Relaxed structures: P-3m1 Tm2O2S(01-11) on I-42d CaGeN2(100)

3 cells of Tm2O2S(01-11) on 2 of CaGeN2(100), with [10-1-1] along [011]; the film is strained by −2.2% and −2.2% in the plane and +2.0% along its normal. The learned potential PET-MAD placed the film on the substrate, for up to three pairs of terminations. DFT then relaxed up to 6 Å on each side of the interface, with the rest of the substrate held and the rest of the film rigid, and the same atoms of each slab alone.

The interface (28 Ca, 28 Ge, 56 N, 42 O, 21 S and 42 Tm atoms), relaxed in r2SCAN+rVV10:
217
Lattice="5.4352 7.0669 0 -5.4352 7.0669 0 0 0 53.76" pbc="T T F"
N 1.674 2.831 7.325
N -2.165 7.132 7.306
N 3.27 7.132 7.306
N 1.674 9.897 7.325
Ca -2.5 5.045 8.041
Ca 2.936 5.045 8.041
Ca -0.014 0.143 8.108
Ca -0.014 7.21 8.108
Ge -2.644 8.629 8.141
Ge 2.791 8.629 8.141
Ge 0.416 3.284 8.481
Ge 0.416 10.351 8.481
N -1.181 2.614 8.964
N -1.181 9.681 8.964
N 0.994 4.641 9.524
N 0.994 11.708 9.524
N -3.591 8.305 9.759
N 1.845 8.305 9.759
N -1.36 6.224 10.01
N 4.075 6.224 10.01
Ge -2.743 7.098 10.929
Ge 2.692 7.098 10.929
Ca -2.732 10.514 10.872
Ca 2.703 10.514 10.872
Ca -0.038 1.644 11.048
Ge -0.032 5.347 10.952
Ca -0.038 8.711 11.048
Ge -0.032 12.414 10.952
N -4.12 6.244 11.865
N 1.315 6.245 11.865
N -0.933 4.351 12.252
N -0.933 11.418 12.252
N -1.814 7.874 12.359
N 3.622 7.875 12.359
N 1.359 2.65 12.732
N 1.359 9.717 12.732
Ca 0 0 13.66
Ge 0 3.533 13.66
Ca -2.718 5.3 13.66
Ca 2.718 5.3 13.66
Ca 0 7.067 13.66
Ge -2.718 8.834 13.66
Ge 2.718 8.834 13.66
Ge 0 10.6 13.66
N -1.359 2.65 14.589
N -1.359 9.717 14.589
N 0.928 4.417 15.019
N -3.646 7.95 15.019
N 1.789 7.95 15.019
N 0.928 11.484 15.019
N -1.359 6.183 15.45
N 4.076 6.184 15.45
Ca 0 1.767 16.378
Ca -2.718 3.533 16.378
Ca 2.718 3.533 16.378
Ge 0 5.3 16.378
Ge -2.718 7.067 16.378
Ge 2.718 7.067 16.378
Ca 0 8.834 16.378
Ge 0 12.367 16.378
N -4.076 6.183 17.307
N 1.359 6.184 17.307
N -0.929 4.417 17.737
N -1.789 7.95 17.737
N 3.646 7.95 17.737
N -0.929 11.484 17.737
N 1.359 2.65 18.167
N 1.359 9.717 18.167
Ca 0 0 19.096
Ge 0 3.533 19.096
Ca -2.718 5.3 19.096
Ca 2.718 5.3 19.096
Ca 0 7.067 19.096
Ge -2.718 8.834 19.096
Ge 2.718 8.834 19.096
Ge 0 10.6 19.096
N -1.359 2.65 20.024
N -1.359 9.717 20.024
N -3.612 7.89 20.422
N 1.749 7.936 20.407
N 0.951 4.357 20.476
N 0.939 11.425 20.513
N -1.404 6.023 20.919
N 4.141 6.34 20.886
Ca -0.049 1.53 21.753
Ge 0.037 5.272 21.806
Ge -2.663 7.073 21.809
Ge 2.679 7.114 21.786
Ca 0.139 9.152 21.83
Ge 0.019 12.433 21.802
Ca -2.564 3.572 21.872
Ca -2.751 10.376 21.851
N 1.356 6.183 22.696
N -4.07 6.243 22.771
N -1.692 8.25 22.907
N 3.45 8.249 23.032
N -0.994 11.524 23.045
N -0.859 4.532 23.334
N 1.227 2.323 23.682
N 1.271 9.955 24.116
Ca -0.197 6.95 24.404
Ge -0.051 3.349 24.501
Ca 2.548 5.266 24.511
Ge -2.617 8.702 24.465
Ge -0.321 10.798 24.577
Ca -2.912 4.992 24.653
Ca -5.183 7.32 24.677
Ge 2.63 8.662 24.669
N -1.875 10.181 25.313
N -1.279 2.388 25.443
N -2.667 7.163 25.457
N 1.891 7.219 25.553
O -0.061 12.188 25.914
O 0.793 4.298 25.98
O -2.638 4.603 26.86
Tm -0.863 3.558 27.433
Tm -2.722 10.453 27.363
Tm -2.546 6.617 27.63
Tm 1.164 6.737 27.608
Tm 1.075 10.739 27.594
S 0.961 1.513 27.664
S -0.707 8.718 27.71
Tm 4.623 6.627 27.842
S 2.842 8.684 27.96
O 2.874 5.425 28.191
O -0.607 5.614 28.323
O 0.904 12.664 28.53
O -2.616 10.248 29.631
O -0.752 3.242 29.685
O 1.035 10.322 29.747
Tm 1.025 2.223 30.417
Tm -0.777 9.289 30.412
S -2.582 7.219 30.498
S 1.07 7.215 30.532
S 4.625 7.203 30.532
Tm 2.858 9.347 30.473
Tm 2.828 5.122 30.637
Tm -0.74 5.199 30.604
Tm 1.032 12.259 30.726
O 1.051 4.191 31.436
O -0.816 11.262 31.438
O -2.558 4.244 31.456
O 1.038 1.788 32.592
O -0.774 8.854 32.592
O 2.85 8.854 32.592
Tm -2.585 7.879 33.346
Tm 1.038 7.879 33.346
Tm 4.662 7.879 33.346
S -4.397 5.82 33.479
S -0.773 5.82 33.479
S 2.85 5.82 33.479
Tm -2.585 3.76 33.613
Tm 1.038 3.76 33.613
Tm -0.773 10.827 33.613
O -0.774 2.785 34.367
O -2.585 9.852 34.367
O 1.038 9.852 34.367
O -2.585 7.461 35.524
O 1.038 7.461 35.524
O 4.662 7.461 35.524
Tm -4.397 6.485 36.278
Tm -0.774 6.485 36.278
Tm 2.85 6.485 36.278
S -2.585 4.426 36.411
S 1.039 4.426 36.411
S -0.773 11.493 36.411
Tm -0.773 2.366 36.544
Tm -2.585 9.433 36.544
Tm 1.038 9.433 36.544
O 1.038 1.391 37.298
O -0.774 8.458 37.298
O 2.85 8.458 37.298
O -4.397 6.067 38.456
O -0.774 6.067 38.456
O 2.85 6.067 38.456
Tm -2.585 5.091 39.209
Tm 1.038 5.091 39.209
Tm -0.774 12.158 39.209
S -0.773 3.032 39.343
S -2.585 10.099 39.343
S 1.039 10.099 39.343
Tm -4.397 8.039 39.476
Tm -0.773 8.039 39.476
Tm 2.85 8.039 39.476
O -2.585 7.064 40.23
O 1.038 7.064 40.23
O 4.662 7.064 40.23
O -2.584 4.673 41.438
O 1.04 4.673 41.438
O -0.772 11.74 41.438
Tm -0.772 3.666 42.193
Tm -2.584 10.733 42.193
Tm 1.04 10.733 42.193
S 1.039 1.601 42.334
S -0.773 8.667 42.334
S 2.851 8.667 42.334
Tm -2.585 6.626 42.521
Tm 1.039 6.626 42.521
Tm 4.662 6.626 42.521
O -0.772 5.636 43.316
O 2.851 5.636 43.316
O 1.039 12.703 43.316
O -0.773 3.189 44.357
O -2.584 10.256 44.357
O 1.039 10.256 44.357
Tm 1.038 2.213 45.138
Tm -0.774 9.28 45.138
Tm 2.849 9.28 45.138
Tm -0.774 5.112 45.537
Tm 2.85 5.112 45.537
Tm 1.038 12.179 45.537
S -2.584 7.27 45.589
S 1.039 7.27 45.589
S 4.663 7.27 45.589
O -2.585 4.08 46.224
O 1.039 4.08 46.224
O -0.773 11.147 46.224

The strained slab of P-3m1 Tm2O2S(01-11) alone (42 O, 21 S and 42 Tm atoms), relaxed in r2SCAN+rVV10:
105
Lattice="5.4352 7.0669 0 -5.4352 7.0669 0 0 0 33.6" pbc="T T F"
O -2.594 4.702 7.229
O 1.03 4.702 7.229
O -0.782 11.769 7.229
S 1.03 1.532 7.824
S -0.782 8.598 7.824
S 2.841 8.599 7.824
Tm -0.782 3.715 7.87
Tm 2.841 3.715 7.87
Tm 1.03 10.782 7.87
Tm -2.594 6.577 8.258
Tm 1.029 6.577 8.258
Tm 4.653 6.577 8.258
O -0.782 5.623 8.994
O 2.841 5.623 8.994
O 1.03 12.69 8.994
O -0.782 3.182 10.028
O -2.594 10.248 10.028
O 1.03 10.249 10.028
Tm 1.03 2.203 10.769
Tm -0.782 9.27 10.769
Tm 2.841 9.27 10.769
S -2.594 7.213 10.963
S 1.029 7.213 10.963
S 4.653 7.213 10.963
Tm -0.782 5.134 11.107
Tm 2.841 5.134 11.107
Tm 1.03 12.201 11.107
O -2.594 4.149 11.825
O 1.03 4.149 11.825
O -0.782 11.216 11.825
O 1.029 1.763 12.982
O -0.782 8.83 12.982
O 2.841 8.83 12.982
Tm -2.594 7.854 13.736
Tm 1.029 7.854 13.736
Tm 4.653 7.854 13.736
S -4.405 5.795 13.869
S -0.782 5.795 13.869
S 2.841 5.795 13.869
Tm -2.594 3.735 14.003
Tm 1.029 3.735 14.003
Tm -0.782 10.802 14.003
O -0.782 2.76 14.757
O -2.594 9.827 14.757
O 1.029 9.827 14.757
O -2.594 7.436 15.914
O 1.029 7.436 15.914
O 4.653 7.436 15.914
Tm -4.406 6.46 16.668
Tm -0.782 6.46 16.668
Tm 2.841 6.46 16.668
S -2.594 4.401 16.801
S 1.03 4.401 16.801
S -0.782 11.468 16.801
Tm -0.782 2.341 16.935
Tm -2.594 9.408 16.935
Tm 1.029 9.408 16.935
O 1.029 1.366 17.688
O -0.782 8.433 17.688
O 2.841 8.433 17.688
O -4.406 6.042 18.846
O -0.782 6.042 18.846
O 2.841 6.042 18.846
Tm -2.594 5.066 19.599
Tm 1.029 5.066 19.599
Tm -0.782 12.133 19.599
S -0.782 3.007 19.733
S -2.594 10.074 19.733
S 1.03 10.074 19.733
Tm -4.406 8.014 19.866
Tm -0.782 8.014 19.866
Tm 2.841 8.014 19.866
O -2.594 7.039 20.62
O 1.029 7.039 20.62
O 4.653 7.039 20.62
O -2.592 4.649 21.828
O 1.031 4.649 21.828
O -0.781 11.716 21.828
Tm -0.781 3.642 22.583
Tm -2.593 10.709 22.583
Tm 1.031 10.709 22.583
S 1.03 1.576 22.724
S -0.781 8.643 22.724
S 2.842 8.643 22.724
Tm -2.594 6.601 22.911
Tm 1.03 6.601 22.911
Tm 4.653 6.601 22.911
O -0.781 5.612 23.706
O 2.842 5.612 23.706
O 1.03 12.678 23.706
O -0.781 3.165 24.747
O -2.593 10.232 24.747
O 1.03 10.232 24.747
Tm 1.029 2.188 25.529
Tm -0.783 9.255 25.529
Tm 2.841 9.255 25.529
Tm -0.782 5.087 25.927
Tm 2.841 5.087 25.927
Tm 1.029 12.154 25.927
S -2.593 7.245 25.979
S 1.031 7.245 25.979
S 4.654 7.245 25.979
O -2.594 4.055 26.615
O 1.03 4.055 26.615
O -0.782 11.122 26.615

The interface (28 Ca, 28 Ge, 56 N, 42 O, 21 S and 42 Tm atoms), relaxed in r2SCAN+rVV10:
217
Lattice="5.4352 7.0669 0 -5.4352 7.0669 0 0 0 53.76" pbc="T T F"
N -3.566 6.686 6.866
N 1.869 6.686 6.866
N -2.493 7.184 7.104
N 2.942 7.184 7.104
Ca -0.185 7.27 8.151
Ca 5.25 7.271 8.151
Ge 0.013 3.68 8.267
Ca -2.723 4.976 8.328
Ca 2.712 4.976 8.328
Ge -2.887 8.978 8.303
Ge 2.548 8.978 8.303
Ge 0.013 10.747 8.267
N -1.292 2.555 9.075
N -1.292 9.622 9.075
N -3.675 7.99 9.664
N 1.76 7.99 9.664
N 0.962 4.194 9.823
N 0.962 11.261 9.823
N -1.342 6.134 10.013
N 4.093 6.134 10.013
Ca 0.062 1.824 10.984
Ge 0.029 5.295 11.018
Ge -2.698 7.062 10.967
Ge 2.738 7.063 10.967
Ca 0.062 8.891 10.984
Ge 0.029 12.361 11.018
Ca -2.637 10.464 11.097
Ca 2.798 10.464 11.097
N -4.059 6.212 11.919
N 1.376 6.212 11.919
N -1.778 8.003 12.308
N 3.657 8.003 12.308
N -0.917 4.46 12.388
N -0.917 11.527 12.388
N 1.359 2.65 12.794
N 1.359 9.717 12.794
Ca 0 0 13.722
Ge 0 3.533 13.722
Ca -2.718 5.3 13.722
Ca 2.718 5.3 13.722
Ca 0 7.067 13.722
Ge -2.718 8.834 13.722
Ge 2.718 8.834 13.722
Ge 0 10.6 13.722
N -1.359 2.65 14.651
N -1.359 9.717 14.651
N 0.928 4.417 15.081
N -3.646 7.95 15.081
N 1.789 7.95 15.081
N 0.928 11.484 15.081
N -1.359 6.183 15.511
N 4.076 6.184 15.511
Ca 0 1.767 16.44
Ca -2.718 3.533 16.44
Ca 2.718 3.533 16.44
Ge 0 5.3 16.44
Ge -2.718 7.067 16.44
Ge 2.718 7.067 16.44
Ca 0 8.834 16.44
Ge 0 12.367 16.44
N -4.076 6.183 17.368
N 1.359 6.184 17.368
N -0.929 4.417 17.799
N -1.789 7.95 17.799
N 3.646 7.95 17.799
N -0.929 11.484 17.799
N 1.359 2.65 18.229
N 1.359 9.717 18.229
Ca 0 0 19.158
Ge 0 3.533 19.158
Ca -2.718 5.3 19.158
Ca 2.718 5.3 19.158
Ca 0 7.067 19.158
Ge -2.718 8.834 19.158
Ge 2.718 8.834 19.158
Ge 0 10.6 19.158
N -1.359 2.65 20.086
N -1.359 9.717 20.086
N 0.929 4.428 20.522
N -3.695 7.945 20.502
N 1.803 7.894 20.471
N 0.941 11.491 20.519
N 4.017 5.956 20.985
N -1.319 6.369 20.974
Ge -0.002 5.373 21.831
Ge 2.728 7 21.804
Ca 0.101 2.116 21.877
Ge -2.794 7.078 21.876
Ca 2.627 10.414 21.886
Ca -2.54 10.787 21.916
Ge 0.049 12.361 21.913
Ca -0.089 8.502 21.973
N 1.312 6.281 22.833
N -4.046 6.13 22.856
N 3.769 8.147 22.876
N -1.02 4.271 22.95
N -2.007 8.188 23.21
N -0.843 11.484 23.412
N 1.499 3.241 23.833
N 1.28 9.399 23.751
Ge 2.691 8.373 24.265
Ge -0.033 4.056 24.413
Ge -3.215 8.76 24.421
Ge 0.462 10.811 24.502
Ca -0.249 13.795 24.946
Ca -2.607 5.839 25.018
Ca 2.772 4.766 25.229
Ca 0.474 7.25 25.558
N 2.796 7.266 25.598
N -3.859 7.774 25.651
N -0.305 5.04 25.806
N 0.951 11.836 25.797
O -2.417 10.085 26.933
O -0.739 2.364 27.13
O 0.872 9.241 27.099
Tm 1.09 1.515 27.749
Tm 2.875 8.457 27.793
Tm -0.71 4.331 28.034
S 4.71 6.406 27.961
S -2.47 6.477 27.969
Tm 1.041 11.387 28.003
Tm -0.882 8.687 28.077
S 1.039 6.43 28.154
Tm 2.883 4.51 28.508
O -2.606 3.405 28.787
O 1.096 3.402 28.928
O -0.731 10.534 29.065
O -4.356 8.078 30.033
O 2.897 8.084 30.035
O -0.751 8.119 30.157
Tm -2.568 7.095 30.833
Tm 1.076 7.129 30.841
Tm 4.714 7.123 30.803
S -0.74 5.036 30.933
Tm 2.887 10.059 31.015
S 1.08 12.12 30.951
Tm 1.045 2.954 31.099
S 2.878 5.048 31.078
Tm -0.716 10.064 31.209
O -0.754 2.001 31.836
O -2.574 9.076 31.863
O 1.111 9.084 31.859
O -2.55 6.679 33.01
O 1.073 6.679 33.01
O 4.697 6.679 33.01
Tm -4.362 5.704 33.764
Tm -0.738 5.704 33.764
Tm 2.885 5.704 33.764
S -2.55 3.644 33.897
S 1.074 3.644 33.897
S -0.738 10.711 33.897
Tm -0.738 1.585 34.031
Tm -2.55 8.652 34.031
Tm 1.073 8.652 34.031
O -4.362 7.676 34.784
O -0.738 7.676 34.784
O 2.885 7.676 34.784
O -0.738 5.285 35.942
O 2.885 5.285 35.942
O 1.073 12.352 35.942
Tm -2.55 4.31 36.696
Tm 1.073 4.31 36.696
Tm -0.738 11.377 36.696
S -0.738 2.25 36.829
S -2.55 9.317 36.829
S 1.074 9.317 36.829
Tm -4.362 7.258 36.962
Tm -0.738 7.258 36.962
Tm 2.885 7.258 36.962
O -2.55 6.283 37.716
O 1.073 6.283 37.716
O 4.697 6.283 37.716
O -2.55 3.892 38.874
O 1.073 3.892 38.874
O -0.738 10.958 38.874
Tm -0.738 2.916 39.627
Tm -2.55 9.983 39.627
Tm 1.073 9.983 39.627
S -4.362 7.924 39.761
S -0.738 7.924 39.761
S 2.885 7.924 39.761
Tm -2.55 5.864 39.894
Tm 1.073 5.864 39.894
Tm -0.738 12.931 39.894
O -0.738 4.889 40.648
O 2.885 4.889 40.648
O 1.073 11.956 40.648
O -0.737 2.498 41.856
O -2.548 9.565 41.856
O 1.075 9.565 41.856
Tm 1.075 1.491 42.611
Tm -0.737 8.558 42.611
Tm 2.887 8.558 42.611
S -2.549 6.492 42.752
S 1.074 6.492 42.752
S 4.698 6.492 42.752
Tm -0.738 4.45 42.939
Tm 2.885 4.45 42.939
Tm 1.074 11.517 42.939
O -2.549 3.461 43.734
O 1.074 3.461 43.734
O -0.737 10.528 43.734
O -4.361 8.081 44.775
O -0.737 8.081 44.775
O 2.886 8.081 44.775
Tm -2.551 7.105 45.556
Tm 1.073 7.105 45.556
Tm 4.696 7.105 45.556
Tm 1.073 2.937 45.955
S -0.737 5.095 46.007
S 2.886 5.095 46.007
Tm -0.738 10.003 45.955
Tm 2.885 10.003 45.955
S 1.075 12.161 46.007
O -0.738 1.905 46.642
O -2.55 8.972 46.642
O 1.074 8.972 46.642
